Relaxed structures: CdTe/Zn0.125Cd0.5Mg0.375Te on CdTe(001)

Each layer is strained to the substrate's lattice, and an alloy is one quasirandom cell.

Bulk Zn0.125Cd0.5Mg0.375Te, strained in its (001) plane (8 Cd, 6 Mg, 16 Te and 2 Zn atoms), relaxed in r2SCAN+rVV10:
32
Lattice="9.232 0 0 0 9.232 0 0 0 12.6462" pbc="T T T"
Cd 4.62 0.007 0.795
Zn 9.217 0.011 0.768
Cd 4.626 4.608 0.788
Cd 9.223 4.61 0.76
Te 2.194 0.003 2.273
Te 7.032 0.028 2.301
Te 2.309 4.617 2.393
Te 6.923 4.585 2.424
Cd 2.295 2.267 3.968
Mg 6.928 2.263 3.973
Cd 2.305 6.97 3.962
Cd 6.933 6.965 3.956
Te 4.634 2.2 5.58
Te 9.201 2.305 5.577
Te 0.003 6.925 5.597
Te 4.62 7.037 5.602
Mg 0.003 0.003 7.136
Zn 4.63 0.012 7.109
Cd 4.625 4.614 7.123
Mg 9.229 4.611 7.136
Te 2.403 0.021 8.592
Te 6.843 0.004 8.613
Te 2.279 4.588 8.725
Te 6.96 4.611 8.75
Mg 6.924 6.971 10.242
Mg 2.306 2.257 10.263
Mg 6.928 2.258 10.263
Cd 2.294 6.967 10.27
Te 4.617 2.305 11.803
Te 4.644 6.925 11.831
Te 0 2.192 11.867
Te 9.197 7.042 11.895

A superlattice of the two layers (38 Cd, 7 Mg, 48 Te and 3 Zn atoms), relaxed in r2SCAN:
96
Lattice="9.232 0 0 0 9.232 0 0 0 38.5532" pbc="T T T"
Cd 4.616 0.004 0.841
Cd 4.616 4.608 0.805
Cd 9.229 0.004 0.868
Cd 9.23 4.607 0.858
Te 2.315 -0.001 2.48
Te 2.322 4.608 2.463
Te 6.908 4.611 2.469
Te 6.915 9.229 2.486
Cd 2.313 2.308 4.108
Cd 6.919 2.308 4.11
Cd 2.312 6.915 4.1
Cd 6.918 6.915 4.107
Te 0.001 2.304 5.736
Te 4.615 2.303 5.745
Te 0.001 6.916 5.732
Te 4.613 6.917 5.741
Cd 0 4.611 7.37
Cd 4.615 4.611 7.373
Cd 0.001 9.225 7.367
Cd 4.616 9.225 7.372
Te 2.308 4.612 9.001
Te 6.924 4.612 9
Te 2.308 9.227 9.003
Te 6.924 9.227 9.002
Cd 2.313 2.306 10.632
Cd 6.919 2.306 10.633
Cd 2.312 6.918 10.632
Cd 6.92 6.918 10.632
Te 0 2.309 12.256
Te 4.616 2.315 12.275
Te 0 6.917 12.254
Te 4.616 6.91 12.273
Cd 0.001 4.614 13.889
Cd 4.614 4.614 13.93
Cd 0.001 9.228 13.876
Cd 4.615 9.228 13.89
Te 6.945 4.617 15.547
Te 2.301 9.227 15.512
Te 6.931 9.229 15.508
Te 2.286 4.618 15.551
Cd 2.274 2.29 17.158
Cd 6.957 2.291 17.156
Cd 2.271 6.939 17.171
Cd 6.958 6.94 17.162
Te 4.616 2.312 18.734
Te 4.619 6.919 18.743
Te 9.23 2.214 18.846
Te 9.226 7.032 18.858
Cd 4.619 0.002 20.352
Zn 9.217 0.014 20.351
Cd 4.624 4.613 20.365
Cd 9.224 4.621 20.376
Te 2.198 0.004 21.847
Te 7.026 0.03 21.871
Te 2.32 4.62 21.989
Te 6.912 4.593 22.014
Mg 6.931 2.267 23.539
Cd 2.307 6.977 23.549
Cd 6.931 6.974 23.541
Cd 2.301 2.264 23.551
Te 9.196 2.306 25.144
Te 4.646 2.198 25.152
Te 0.002 6.931 25.18
Te 4.621 7.046 25.187
Mg 0.001 0.012 26.703
Zn 4.636 0.02 26.692
Cd 4.625 4.614 26.693
Mg 9.227 4.609 26.695
Te 2.398 0.038 28.155
Te 6.85 0.007 28.188
Te 2.273 4.589 28.284
Te 6.965 4.616 28.312
Mg 2.308 2.269 29.825
Mg 6.928 2.27 29.817
Cd 2.296 6.976 29.819
Mg 6.926 6.968 29.805
Te -0.001 2.188 31.403
Te 4.62 2.305 31.352
Te 4.647 6.93 31.383
Te 9.196 7.054 31.438
Cd 9.223 4.613 32.919
Cd 4.622 0.01 32.999
Zn 9.214 0.019 32.961
Cd 4.627 4.608 32.981
Te 2.189 0.004 34.471
Te 7.036 0.036 34.508
Te 2.292 4.614 34.558
Te 6.942 4.582 34.593
Cd 2.283 6.953 36.141
Cd 6.95 6.951 36.136
Cd 2.279 2.28 36.152
Mg 6.945 2.285 36.158
Te 4.637 2.29 37.721
Te 4.616 6.938 37.741
Te 9.201 2.301 37.779
Te 0 6.926 37.8
